Relaxed crystal structures

Li4P2S6 (P-31m), relaxed in r2SCAN:
{"group": "P-31m", "cell": {"a": 6.094, "c": 6.551}, "sites": [["Li", "2c", "1/3", "2/3", 0], ["Li", "2d", "1/3", "2/3", 0.5], ["P", "2e", 0, 0, 0.1729], ["S", "6k", 0.324, 0, 0.2457]]}

BaBe2S3 (Cmcm), relaxed in r2SCAN:
{"group": "Cmcm", "cell": {"a": 8.665, "b": 11.058, "c": 5.044}, "sites": [["Ba", "4c", 0.5, 0.1817, 0.25], ["Be", "8e", 0.3469, 0.5, 0], ["S", "4c", 0.5, 0.6049, 0.25], ["S", "8g", 0.2235, 0.3892, 0.25]]}

RaBe2S3 (Cmcm), relaxed in r2SCAN:
{"group": "Cmcm", "cell": {"a": 8.763, "b": 11.251, "c": 5.12}, "sites": [["Ra", "4c", 0.5, 0.1801, 0.25], ["Be", "8e", 0.3491, 0.5, 0], ["S", "4c", 0.5, 0.6031, 0.25], ["S", "8g", 0.2268, 0.3926, 0.25]]}

Li4P2S6 (P-31m), relaxed in HSE06:
{"group": "P-31m", "cell": {"a": 6.078, "c": 6.554}, "sites": [["Li", "2c", "1/3", "2/3", 0], ["Li", "2d", "1/3", "2/3", 0.5], ["P", "2e", 0, 0, 0.1716], ["S", "6k", 0.324, 0, 0.2445]]}

Li2CS3 (C2/c), relaxed in r2SCAN:
{"group": "C2/c", "cell": {"a": 10.466, "b": 6.191, "c": 7.691, "beta": 108.9}, "sites": [["Li", "8f", 0.2082, 0.4929, 0.8584], ["C", "4e", 0, 0.0376, 0.25], ["S", "4e", 0, 0.3107, 0.25], ["S", "8f", 0.1509, 0.8986, 0.3256]]}
